Relaxed structures from a DFT study of randomly placed Al atoms on Hf sites in HfAl (Cmcm); 6.2 per 100 lattice sites, or 12% of the Hf sites

They can include metastable forms, forms that only their symmetry keeps from distorting, and reference structures, such as a clean host or a free molecule. Many lattices were held, and may come from another functional. Learned potentials proposed many of the starting structures, and made any amorphous part.

A periodic cell (108 Al and 84 Hf atoms), relaxed in PBEsol with the lattice free:
192
Lattice="-6.2977 10.8379 8.5953 6.2187 10.7954 -8.6014 -12.5164 0.0496 -8.5984" pbc="T T T"
Hf -6.232 9.099 -14.033
Al -4.546 11.544 -14.008
Al -7.845 11.647 -13.993
Hf -7.802 7.175 -11.95
Al -7.815 10.09 -11.871
Hf -9.401 12.634 -11.853
Hf -6.245 12.617 -11.871
Al -9.376 15.482 -11.856
Al -9.645 4.663 -11.808
Al -4.762 7.486 -11.826
Al -1.682 10.045 -11.785
Al -4.691 10.137 -11.838
Hf -3.164 12.663 -11.73
Al -10.951 3.371 -9.692
Al -9.267 6.267 -9.701
Hf -6.328 9.04 -9.708
Hf -0.034 8.998 -9.713
Hf -9.405 9.087 -9.747
Al -1.566 11.501 -9.669
Al -10.942 11.643 -9.709
Al -7.828 11.596 -9.705
Al -4.763 11.552 -9.661
Al 1.507 11.594 -9.677
Hf -11.046 14.548 -9.672
Hf -7.761 14.456 -9.725
Al -9.27 16.973 -9.708
Al -6.195 16.956 -9.665
Al -6.339 6.235 -9.647
Hf -3.213 9.029 -9.627
Al -1.586 14.154 -9.643
Hf -4.698 14.393 -9.63
Hf -1.647 7.243 -7.676
Hf -10.978 17.953 -7.699
Al -9.378 2.039 -7.567
Al -9.467 4.772 -7.569
Hf -10.915 7.369 -7.617
Al -10.899 10.165 -7.576
Hf -12.575 12.588 -7.613
Hf -9.411 12.683 -7.564
Al -12.758 15.487 -7.56
Al -9.346 15.502 -7.574
Al -3.094 15.451 -7.56
Hf -12.38 1.79 -7.53
Al -12.233 4.711 -7.536
Al -6.468 4.715 -7.474
Al -3.048 4.661 -7.489
Al -7.829 7.552 -7.51
Al -4.839 10.04 -7.522
Al 1.51 10.039 -7.529
Al -1.544 10.084 -7.526
Al 4.628 10.09 -7.5
Al -7.851 10.18 -7.505
Hf -3.18 12.544 -7.529
Hf -0.017 12.636 -7.535
Hf 3.083 12.614 -7.52
Hf -6.282 12.662 -7.518
Al -6.265 15.512 -7.486
Hf -7.813 18.021 -7.464
Al -10.846 20.857 -7.542
Hf -4.792 7.126 -7.383
Hf -13.973 3.744 -5.474
Hf -12.524 9.087 -5.53
Hf -3.178 9.066 -5.482
Hf -11.039 14.435 -5.548
Al -7.971 0.721 -5.37
Al -10.951 3.421 -5.351
Hf -7.99 3.552 -5.399
Al -12.342 6.212 -5.384
Al -9.344 6.24 -5.414
Al -3.013 6.221 -5.368
Al -0.155 6.177 -5.4
Hf -0.081 9.035 -5.358
Al -4.758 11.544 -5.366
Al -14.051 11.646 -5.404
Al -11.013 11.621 -5.394
Al -1.585 11.624 -5.389
Al 1.502 11.552 -5.379
Hf -1.622 14.528 -5.397
Al -9.581 16.974 -5.392
Al -3.344 16.996 -5.41
Al 0.036 16.98 -5.392
Al -12.383 17.053 -5.389
Hf -9.416 19.767 -5.362
Hf -4.719 3.777 -5.322
Al -6.511 6.203 -5.332
Hf 3.074 9.018 -5.347
Hf -9.436 9.11 -5.348
Hf -6.307 9.056 -5.269
Al -7.871 11.656 -5.348
Hf -4.707 14.389 -5.349
Hf 1.457 14.403 -5.317
Hf -7.885 14.559 -5.31
Al -6.184 17.043 -5.332
Hf -6.373 19.929 -5.262
Hf -14.157 14.598 -5.226
Hf -1.648 18.061 -3.369
Hf -6.29 1.784 -3.276
Al -12.363 4.682 -3.276
Hf -14.021 7.212 -3.307
Al -1.611 7.454 -3.29
Hf -15.682 12.613 -3.321
Hf -3.172 12.698 -3.273
Hf -3.09 1.803 -3.193
Al -6.518 4.642 -3.201
Al -2.929 4.619 -3.226
Al 0.033 4.606 -3.176
Al -9.418 4.716 -3.2
Hf -4.672 7.09 -3.223
Hf 1.441 7.235 -3.232
Hf -10.91 7.287 -3.224
Al -4.572 10.033 -3.186
Al -13.934 10.12 -3.238
Al -11.12 10.113 -3.225
Al -7.903 10.126 -3.177
Al -1.727 10.122 -3.245
Al 1.499 10.078 -3.224
Hf -9.495 12.599 -3.186
Hf -6.274 12.59 -3.178
Hf -0.073 12.581 -3.174
Hf -12.575 12.759 -3.237
Al -9.646 15.446 -3.24
Al -6.237 15.477 -3.212
Al -3.103 15.528 -3.183
Al -0.178 15.469 -3.194
Al -12.433 15.575 -3.215
Hf -7.966 17.958 -3.233
Al -4.724 20.925 -3.221
Hf -7.927 7.316 -3.129
Hf -4.703 18.048 -3.121
Hf 1.525 17.954 -3.121
Hf -4.726 3.709 -1.183
Hf -15.576 9.013 -1.18
Hf -14.213 14.505 -1.182
Hf -7.978 14.511 -1.19
Al -2.956 6.109 -1.093
Al -6.38 6.194 -1.089
Al -0.135 6.207 -1.115
Al -12.556 8.819 -1.132
Al -3.164 8.753 -1.053
Hf -6.231 9.09 -1.09
Hf -0.092 9.053 -1.067
Al -1.785 11.492 -1.065
Al -17.081 11.555 -1.076
Al -14.183 11.646 -1.058
Al -11.14 11.628 -1.051
Al -7.908 11.63 -1.069
Al -4.631 11.622 -1.074
Al -1.634 14.178 -1.076
Al -9.682 17.02 -1.117
Al -6.353 16.972 -1.109
Al -0.238 16.998 -1.086
Hf -3.177 19.897 -1.065
Al -1.552 0.76 -1.045
Al -9.505 6.242 -0.983
Hf -9.559 9.12 -1.033
Hf -4.705 14.512 -1.016
Al -3.085 17.048 -1.038
Hf -0.047 19.884 -0.994
Hf -1.455 3.593 -0.885
Hf -11.108 14.478 -0.902
Al -6.292 4.683 1.035
Hf -4.687 7.203 0.957
Al -14.021 10.058 1.026
Al -7.878 10.114 1.026
Hf -6.292 12.611 1.013
Al -6.519 15.475 1.041
Al -3.238 4.651 1.092
Hf -7.888 7.263 1.135
Al -10.999 7.512 1.145
Al -1.755 10.006 1.069
Al -4.608 10.075 1.058
Al -11.175 10.173 1.092
Hf -9.473 12.648 1.064
Al -3.053 15.518 1.084
Hf -4.803 17.954 1.052
Hf -1.524 7.063 1.185
Hf -12.666 12.719 1.176
Hf -3.179 12.692 1.158
Hf -1.595 18.094 1.206
Hf -6.3 9.026 3.132
Hf -4.838 14.492 3.093
Al -3.247 6.183 3.229
Hf -9.442 9.089 3.186
Al -7.839 11.55 3.211
Al -4.808 11.586 3.223
Al -10.96 11.666 3.241
Al -7.872 14.202 3.216
Al -3.279 16.996 3.244
Hf -3.151 9.061 3.344
Al -4.818 10.05 5.367
Al -7.805 10.097 5.378
Hf -6.279 12.636 5.443

A periodic cell (108 Al and 84 Hf atoms), relaxed in PBEsol with the lattice free:
192
Lattice="6.241 -0.0048 -12.8859 12.5134 0.0511 8.6072 -1.608 -16.2501 -0.0301" pbc="T T T"
Hf 6.188 -9.139 -11.872
Al 6.247 -6.24 -11.798
Hf 4.562 -14.445 -11.713
Hf 6.179 -12.597 -9.82
Al 6.275 -15.472 -9.666
Al 9.328 -15.482 -9.701
Al 4.65 -10.07 -9.662
Al 7.75 -10.106 -9.709
Al 6.334 -4.632 -9.695
Al 9.342 -4.65 -9.678
Hf 6.233 -1.727 -9.67
Hf 9.343 -12.625 -9.604
Hf 4.648 -7.204 -9.642
Hf 7.882 -7.234 -9.602
Hf 9.417 -1.795 -9.614
Hf 4.626 -14.476 -7.558
Hf 9.371 -9.118 -7.632
Hf 6.27 -8.963 -7.561
Al 12.425 -6.251 -7.585
Hf 7.81 -14.484 -7.509
Hf 10.99 -14.479 -7.534
Al 4.827 -11.592 -7.489
Al 7.636 -11.607 -7.534
Al 11 -11.603 -7.512
Hf 3.104 -9.103 -7.474
Hf 12.489 -9.078 -7.477
Al 9.565 -6.219 -7.536
Al 6.217 -6.136 -7.522
Hf 7.841 -3.667 -7.487
Hf 4.708 -3.634 -7.468
Hf 11.032 -3.604 -7.454
Al 4.656 -0.752 -7.464
Al 7.809 -0.779 -7.519
Al 11.02 -0.741 -7.523
Al 3.048 -6.194 -7.448
Hf 9.313 -12.65 -5.472
Hf 7.865 -7.201 -5.459
Al 6.185 -15.582 -5.419
Al 9.406 -15.498 -5.394
Al 15.604 -15.494 -5.383
Al 6.235 -12.945 -5.412
Hf 3.146 -12.577 -5.387
Al 4.775 -10.036 -5.381
Al 7.89 -10.04 -5.359
Al 10.783 -10.011 -5.358
Al 14 -7.405 -5.35
Al 6.289 -4.673 -5.358
Al 9.353 -4.669 -5.382
Al 3.01 -4.601 -5.386
Al 12.7 -4.649 -5.369
Hf 6.234 -1.834 -5.367
Hf 9.433 -1.785 -5.382
Hf 12.625 -1.732 -5.383
Al 3.124 -15.477 -5.343
Al 12.657 -15.438 -5.348
Al 15.591 -12.801 -5.343
Hf 12.557 -12.566 -5.313
Al 14.151 -10.102 -5.328
Hf 4.65 -7.166 -5.321
Hf 11.005 -7.139 -5.253
Al 15.517 -4.554 -5.339
Hf 15.678 -1.771 -5.318
Hf 3.069 -1.693 -5.291
Hf 7.779 -14.487 -3.305
Hf 4.691 -14.398 -3.258
Hf 10.998 -14.434 -3.259
Al 4.795 -11.564 -3.276
Al 7.708 -11.631 -3.311
Al 10.827 -11.575 -3.285
Hf 3.095 -9.069 -3.32
Al 2.896 -6.16 -3.29
Al 6.333 -6.151 -3.253
Hf 4.608 -3.678 -3.254
Hf 10.991 -3.658 -3.315
Hf 1.47 -3.525 -3.258
Al 11.022 -0.769 -3.255
Hf 1.399 -14.504 -3.238
Al 1.471 -11.619 -3.248
Al 14.174 -11.484 -3.179
Al 16.968 -11.517 -3.228
Hf 12.432 -9.076 -3.22
Hf 6.301 -8.983 -3.177
Hf 15.591 -8.861 -3.177
Al 9.369 -8.702 -3.222
Al 12.671 -6.163 -3.213
Al 9.304 -6.079 -3.215
Al 15.541 -6.075 -3.204
Hf 7.809 -3.577 -3.192
Hf 17.216 -3.608 -3.211
Al 4.737 -0.759 -3.207
Al 7.779 -0.725 -3.232
Al 14.141 -0.701 -3.175
Al 17.109 -0.69 -3.151
Al 14.038 -14.155 -3.138
Hf 14.082 -3.539 -3.05
Hf 4.61 -7.159 -1.25
Al 9.322 -15.527 -1.16
Hf 9.355 -12.709 -1.15
Hf 3.115 -12.632 -1.193
Hf 9.392 -1.779 -1.195
Al 3.1 -15.482 -1.131
Al -0.257 -15.431 -1.107
Al 6.234 -15.45 -1.124
Al 12.594 -15.405 -1.084
Hf 12.439 -12.488 -1.123
Al 1.578 -10.1 -1.125
Al 4.593 -10.045 -1.103
Al 7.988 -10.044 -1.135
Al 10.753 -10.048 -1.108
Hf 10.964 -7.177 -1.136
Al 6.154 -4.659 -1.112
Al 2.963 -4.616 -1.076
Al 9.444 -4.621 -1.087
Hf 3.045 -1.702 -1.137
Al 15.433 -15.433 -1.034
Hf -0.122 -12.553 -1.049
Hf 6.255 -12.528 -1.024
Al 14.062 -9.996 -1.038
Hf 1.55 -7.289 -1.049
Hf 7.774 -7.125 -0.999
Hf 14.065 -7.131 -0.997
Al 0.095 -4.672 -1.048
Al 15.671 -4.65 -1.004
Al 12.419 -4.624 -1.047
Hf 6.253 -1.778 -1.037
Hf 15.644 -1.816 -0.984
Hf 12.524 -1.719 -1.022
Hf 15.609 -12.545 -0.917
Hf 4.679 -14.491 1.046
Hf 10.876 -14.463 0.959
Hf 1.487 -14.424 0.974
Hf 7.814 -14.384 0.993
Al 1.635 -11.585 1.025
Al 4.584 -11.604 1.038
Al 7.915 -11.529 1.031
Hf 6.273 -9.075 0.953
Hf 12.386 -9.019 1.041
Al 9.358 -8.737 1.038
Hf 7.744 -3.685 0.966
Hf 4.624 -3.542 1.037
Hf 14.01 -3.544 1.037
Al 10.85 -11.576 1.052
Al 13.959 -11.542 1.099
Hf 3.097 -9.006 1.087
Al 3.167 -6.155 1.078
Al 5.999 -6.193 1.06
Al 12.478 -6.157 1.122
Al 9.436 -6.089 1.058
Al 1.563 -3.317 1.09
Al 7.959 -0.773 1.053
Al 1.59 -0.66 1.094
Al 4.621 -0.716 1.062
Al 10.818 -0.742 1.071
Al 14.084 -0.677 1.117
Hf 13.997 -14.396 1.224
Hf 10.899 -3.61 1.159
Hf 7.717 -7.224 3.044
Hf 6.299 -12.594 3.148
Al 6.316 -15.466 3.17
Al 9.407 -15.474 3.214
Al 12.266 -15.416 3.242
Hf 9.353 -12.631 3.201
Al 4.742 -10.167 3.174
Al 13.954 -10.101 3.226
Al 7.838 -10.036 3.172
Al 10.774 -9.988 3.172
Al 4.715 -7.545 3.185
Al 13.992 -7.457 3.188
Al 9.129 -4.676 3.232
Al 12.538 -4.663 3.243
Al 6.295 -4.633 3.225
Al 9.376 -2.026 3.174
Hf 6.331 -1.776 3.186
Hf 12.422 -1.816 3.169
Hf 12.38 -12.561 3.253
Hf 10.865 -7.101 3.327
Hf 7.875 -14.352 5.339
Al 10.886 -14.126 5.349
Hf 10.852 -3.73 5.346
Al 10.887 -0.815 5.334
Al 8.007 -0.669 5.345
Al 7.862 -11.531 5.375
Al 10.754 -11.46 5.401
Hf 12.41 -9.011 5.394
Hf 9.281 -8.914 5.377
Al 9.103 -6.121 5.384
Al 12.605 -6.146 5.377
Al 7.838 -3.342 5.428
Al 13.875 -0.652 5.399
Al 10.785 -9.962 7.528
Hf 10.848 -7.037 7.47
Hf 12.457 -1.775 7.64

A periodic cell (108 Al and 84 Hf atoms), relaxed in PBEsol with the lattice free:
192
Lattice="9.3681 10.7818 -0.0223 -4.729 5.4045 12.8974 9.4493 -10.8725 8.6219" pbc="T T T"
Hf 3.085 1.767 1.025
Al 6.315 4.651 1.049
Hf 7.86 7.189 1.043
Al 1.515 -0.784 1.099
Hf 4.655 3.62 3.098
Hf 6.251 9.05 3.143
Hf 3.174 -1.792 3.211
Al 4.659 0.738 3.198
Al 1.497 0.754 3.209
Hf 7.823 3.604 3.233
Al 9.415 6.124 3.209
Al 3.049 6.156 3.201
Al 6.278 6.16 3.179
Al 7.936 11.558 3.2
Hf 1.513 3.621 3.294
Hf 9.403 8.947 3.295
Hf 6.287 1.762 5.244
Hf 12.522 1.641 5.347
Al 3.224 4.639 5.349
Al 6.138 4.64 5.332
Hf 4.684 7.252 5.26
Al 6.326 -6.24 5.386
Hf 4.767 -3.638 5.376
Al 4.787 -0.788 5.38
Al 7.861 -0.794 5.427
Al 10.77 -0.832 5.382
Al 1.664 -0.741 5.405
Hf 0.059 1.756 5.426
Hf 3.149 1.762 5.364
Al 9.406 4.643 5.362
Al 12.525 4.565 5.369
Hf 7.799 7.135 5.37
Hf 10.986 7.163 5.403
Al 7.786 10.024 5.352
Hf 7.851 -3.635 5.455
Hf 9.316 1.838 5.456
Al 4.681 3.448 7.392
Al 6.275 -4.769 7.546
Al 9.417 -4.779 7.539
Al 9.5 -2.146 7.478
Hf 12.462 -1.826 7.494
Al 4.805 0.719 7.543
Al 10.918 0.698 7.529
Al 14.069 0.662 7.537
Al -1.522 3.357 7.514
Hf 14.085 3.508 7.516
Hf 7.723 3.614 7.503
Hf 10.92 3.564 7.522
Hf 1.566 3.687 7.488
Al 9.372 6.092 7.508
Al 12.574 6.092 7.5
Al 3.26 6.162 7.481
Al 6.163 6.186 7.492
Hf 3.111 9.021 7.507
Hf 9.423 8.964 7.454
Al 4.706 11.494 7.511
Al 7.913 11.486 7.545
Hf 7.857 -7.268 7.588
Al 6.249 -2.085 7.563
Hf 3.238 -1.798 7.579
Al 1.572 0.8 7.619
Al 7.655 0.778 7.572
Hf 6.28 9.045 7.557
Hf 1.528 7.098 9.536
Al 7.897 -0.866 9.613
Al 14.086 -0.843 9.649
Al -0.14 4.676 9.641
Al 3.234 4.674 9.585
Al 6.113 4.683 9.627
Hf 7.833 7.129 9.648
Hf 10.959 7.109 9.585
Al 9.451 -8.806 9.706
Al 6.262 -6.229 9.679
Al 12.45 -6.216 9.679
Al 9.468 -6.148 9.707
Hf 4.693 -3.691 9.741
Hf 7.844 -3.685 9.679
Hf 14.113 -3.714 9.684
Hf 10.947 -3.621 9.659
Al 1.553 -0.815 9.699
Al 4.881 -0.792 9.698
Al 10.863 -0.822 9.66
Al 17.372 -0.842 9.679
Hf 9.293 1.708 9.73
Hf 12.489 1.709 9.662
Hf 15.734 1.66 9.656
Al -0.049 2.025 9.714
Al 3.026 1.963 9.717
Al 6.258 1.972 9.729
Al 9.358 4.578 9.667
Al 12.495 4.592 9.657
Al 7.942 10.016 9.685
Al 4.658 10.057 9.661
Hf 6.314 12.524 9.678
Hf 4.683 7.237 9.754
Hf 1.561 3.625 11.722
Hf 7.836 -7.247 11.767
Al 6.286 -4.788 11.842
Al 9.418 -4.682 11.849
Al 6.29 -2.116 11.822
Hf 12.528 -1.863 11.788
Hf 3.223 -1.778 11.806
Al 7.642 0.718 11.832
Al 10.996 0.653 11.841
Al 14.098 0.704 11.808
Al 1.519 0.77 11.8
Al 4.702 0.79 11.814
Hf 10.936 3.478 11.79
Hf 4.648 3.633 11.776
Hf 7.753 3.595 11.829
Hf 14.067 3.563 11.762
Al -3.291 6.141 11.842
Al 3.032 6.13 11.796
Al 6.309 6.142 11.834
Al 12.372 6.113 11.847
Al 0.053 6.169 11.823
Hf 3.101 8.989 11.788
Hf 6.297 9.063 11.787
Al 4.662 11.522 11.796
Al 1.54 11.555 11.798
Al 7.963 11.555 11.821
Hf 4.699 14.33 11.777
Hf 9.291 -1.773 11.89
Hf -1.585 3.658 11.895
Al 9.446 6.08 11.85
Hf 9.428 8.918 11.855
Hf -0.065 9.03 11.875
Hf 4.677 -3.651 13.949
Hf 7.812 -3.629 13.93
Hf 9.36 1.658 13.938
Hf 4.672 7.213 13.856
Al 10.963 7.426 13.934
Hf 6.276 12.528 13.93
Al 9.265 -6.265 14.006
Al 6.266 -6.245 14.037
Al 10.998 -0.875 13.968
Al 4.823 -0.797 13.958
Al 7.659 -0.789 13.988
Al 14.14 -0.809 13.954
Al 1.596 -0.699 13.977
Hf 12.554 1.702 14.01
Hf 15.733 1.69 14.001
Hf 3.164 1.751 14.017
Al 9.417 4.524 14.001
Al 12.554 4.547 13.987
Al 0.044 4.642 13.962
Al 3.208 4.616 13.968
Al 6.104 4.622 14.001
Hf 7.872 7.096 14.047
Hf 1.579 7.171 14.039
Al 4.667 10.037 13.955
Al 7.846 9.998 13.973
Hf 10.948 -3.802 14.073
Hf 0.049 1.79 14.082
Hf 6.228 1.802 14.112
Al 9.239 -4.745 16.131
Al 6.323 -4.636 16.119
Hf 3.168 -1.864 16.081
Hf 9.355 -1.866 16.079
Al 10.944 0.643 16.121
Al 7.861 0.728 16.149
Al 14.053 3.283 16.135
Hf 1.621 3.621 16.103
Al 3.244 6.132 16.103
Al 6.099 6.139 16.135
Al 9.544 6.089 16.115
Al 12.387 6.093 16.064
Hf 9.389 8.939 16.11
Hf 6.231 8.973 16.11
Al 7.788 11.503 16.13
Hf 6.245 -1.776 16.248
Al 4.637 0.64 16.16
Al 1.629 0.715 16.168
Al 4.65 3.299 16.179
Hf 11.009 3.47 16.156
Hf 7.733 3.635 16.167
Al 6.351 -6.259 18.225
Hf 4.714 -3.66 18.224
Al 12.624 4.552 18.233
Al 10.938 -0.865 18.281
Al 4.608 -0.813 18.304
Al 7.899 -0.782 18.295
Hf 6.244 1.689 18.266
Hf 9.413 1.745 18.306
Hf 12.555 1.693 18.26
Al 9.408 4.57 18.276
Hf 7.818 -3.642 18.382
Hf 10.999 7.046 18.381
Hf 6.248 -1.858 20.374
Al 7.811 0.709 20.438
Hf 11.023 3.586 20.411
Al 12.701 6.064 20.45

A periodic cell (96 Al and 96 Hf atoms), relaxed in PBEsol with the lattice free:
192
Lattice="-6.4331 10.7867 8.5236 6.4341 10.7889 -8.5257 -12.8594 0.0003 -8.5189" pbc="T T T"
Hf -6.427 9.022 -13.85
Al -8.035 11.543 -13.848
Al -4.818 11.544 -13.849
Al -9.642 4.64 -11.716
Hf -8.036 7.162 -11.716
Al -8.032 10.033 -11.717
Al -4.819 10.034 -11.718
Al -1.601 10.034 -11.719
Hf -9.643 12.556 -11.716
Hf -6.428 12.557 -11.718
Hf -3.213 12.556 -11.718
Al -9.641 15.427 -11.717
Hf -11.251 3.626 -9.585
Hf -8.036 3.627 -9.588
Al -9.645 6.149 -9.585
Al -6.427 6.149 -9.586
Hf -9.643 9.021 -9.588
Hf -6.428 9.021 -9.587
Hf -3.213 9.021 -9.59
Hf 0.003 9.021 -9.589
Al -11.252 11.543 -9.585
Al -8.035 11.543 -9.586
Al -4.821 11.543 -9.587
Al -1.604 11.543 -9.588
Al 1.61 11.543 -9.589
Hf -11.251 14.414 -9.586
Hf -8.035 14.415 -9.588
Hf -4.819 14.415 -9.588
Al -9.644 16.937 -9.586
Al -6.426 16.937 -9.587
Hf -12.861 1.767 -7.453
Hf -9.645 1.768 -7.455
Al -12.859 4.639 -7.454
Al -9.642 4.64 -7.455
Al -6.428 4.639 -7.456
Al -3.212 4.64 -7.457
Hf -11.253 7.162 -7.453
Hf -8.037 7.162 -7.456
Hf -4.822 7.162 -7.456
Hf -1.606 7.162 -7.458
Al -11.249 10.033 -7.455
Al -8.035 10.033 -7.456
Al -4.818 10.034 -7.457
Al -1.605 10.033 -7.458
Al 1.613 10.034 -7.459
Al 4.826 10.034 -7.46
Hf -12.86 12.555 -7.453
Hf -9.645 12.556 -7.456
Hf -6.429 12.556 -7.456
Hf -3.214 12.556 -7.458
Hf 0.002 12.556 -7.458
Hf 3.217 12.557 -7.46
Al -12.858 15.427 -7.455
Al -9.642 15.427 -7.456
Al -6.427 15.427 -7.457
Al -3.211 15.428 -7.458
Hf -11.252 17.949 -7.455
Hf -8.037 17.95 -7.457
Hf -4.821 17.95 -7.456
Al -11.248 20.821 -7.456
Al -8.038 0.755 -5.324
Hf -14.468 3.626 -5.323
Hf -11.252 3.627 -5.325
Hf -8.037 3.626 -5.325
Hf -4.822 3.627 -5.327
Hf -1.606 3.627 -5.327
Al -12.861 6.149 -5.323
Al -9.644 6.149 -5.324
Al -6.431 6.149 -5.325
Al -3.213 6.149 -5.326
Al 0.001 6.149 -5.327
Hf -12.86 9.02 -5.325
Hf -9.644 9.02 -5.325
Hf -6.429 9.021 -5.327
Hf -3.214 9.021 -5.326
Hf 0.002 9.021 -5.329
Hf 3.217 9.021 -5.328
Al -14.469 11.542 -5.323
Al -11.252 11.542 -5.324
Al -8.038 11.543 -5.325
Al -4.821 11.543 -5.326
Al -1.607 11.543 -5.327
Al 1.611 11.543 -5.328
Hf -14.468 14.414 -5.324
Hf -11.252 14.414 -5.326
Hf -8.036 14.414 -5.326
Hf -4.821 14.415 -5.328
Hf -1.605 14.414 -5.328
Hf 1.61 14.415 -5.33
Al -12.861 16.937 -5.324
Al -9.644 16.937 -5.325
Al -6.43 16.937 -5.326
Al -3.213 16.937 -5.327
Al 0.002 16.937 -5.328
Hf -9.644 19.808 -5.325
Hf -6.429 19.809 -5.328
Hf -6.431 1.768 -3.194
Hf -3.216 1.768 -3.195
Al -12.859 4.639 -3.193
Al -9.644 4.639 -3.193
Al -6.428 4.639 -3.194
Al -3.213 4.639 -3.196
Al 0.003 4.639 -3.197
Hf -14.469 7.161 -3.191
Hf -11.254 7.162 -3.194
Hf -8.038 7.161 -3.193
Hf -4.823 7.162 -3.196
Hf -1.607 7.162 -3.195
Hf 1.608 7.162 -3.198
Al -14.466 10.032 -3.193
Al -11.252 10.033 -3.194
Al -8.035 10.033 -3.194
Al -4.821 10.033 -3.195
Al -1.604 10.033 -3.196
Al 1.61 10.033 -3.197
Hf -16.077 12.555 -3.191
Hf -12.862 12.555 -3.194
Hf -9.646 12.555 -3.193
Hf -6.431 12.556 -3.195
Hf -3.215 12.555 -3.195
Hf 0.001 12.556 -3.198
Al -12.858 15.427 -3.194
Al -9.644 15.427 -3.195
Al -6.427 15.427 -3.196
Al -3.213 15.427 -3.197
Al 0.004 15.427 -3.198
Hf -11.254 17.95 -3.195
Hf -8.038 17.949 -3.194
Hf -4.823 17.95 -3.197
Hf -1.607 17.949 -3.196
Hf 1.609 17.95 -3.198
Al -4.821 20.821 -3.197
Al -1.607 0.755 -1.065
Hf -8.038 3.626 -1.064
Hf -4.823 3.626 -1.065
Hf -1.607 3.627 -1.067
Al -9.647 6.148 -1.062
Al -6.43 6.149 -1.063
Al -3.216 6.149 -1.065
Al 0.001 6.149 -1.065
Hf -16.077 9.02 -1.063
Hf -12.861 9.02 -1.062
Hf -9.646 9.02 -1.065
Hf -6.43 9.02 -1.064
Hf -3.215 9.02 -1.067
Hf 0.001 9.02 -1.066
Al -17.685 11.542 -1.061
Al -14.469 11.542 -1.062
Al -11.254 11.542 -1.063
Al -8.038 11.542 -1.063
Al -4.823 11.542 -1.064
Al -1.606 11.543 -1.065
Hf -11.254 14.414 -1.064
Hf -8.038 14.415 -1.066
Hf -4.822 14.414 -1.066
Hf -1.607 14.414 -1.068
Al -9.647 16.936 -1.064
Al -6.429 16.937 -1.065
Al -3.216 16.937 -1.066
Al 0.002 16.936 -1.066
Hf -3.214 19.808 -1.068
Hf 0.001 19.808 -1.067
Al -6.43 4.638 1.067
Al -3.214 4.639 1.066
Hf -8.04 7.161 1.067
Hf -4.824 7.161 1.067
Hf -1.609 7.161 1.065
Al -14.469 10.032 1.069
Al -11.252 10.033 1.068
Al -8.038 10.032 1.067
Al -4.82 10.033 1.066
Al -1.607 10.033 1.065
Hf -12.863 12.555 1.069
Hf -9.647 12.555 1.067
Hf -6.432 12.555 1.067
Hf -3.216 12.555 1.065
Al -6.43 15.427 1.066
Al -3.213 15.427 1.065
Hf -4.824 17.949 1.066
Hf -1.608 17.949 1.063
Al -3.216 6.148 3.197
Hf -9.647 9.02 3.198
Hf -6.431 9.02 3.195
Hf -3.216 9.02 3.196
Al -11.255 11.542 3.199
Al -8.04 11.542 3.198
Al -4.823 11.542 3.197
Hf -4.824 14.414 3.194
Al -3.215 16.936 3.196
Al -8.037 10.032 5.328
Al -4.824 10.032 5.327
Hf -6.433 12.555 5.327
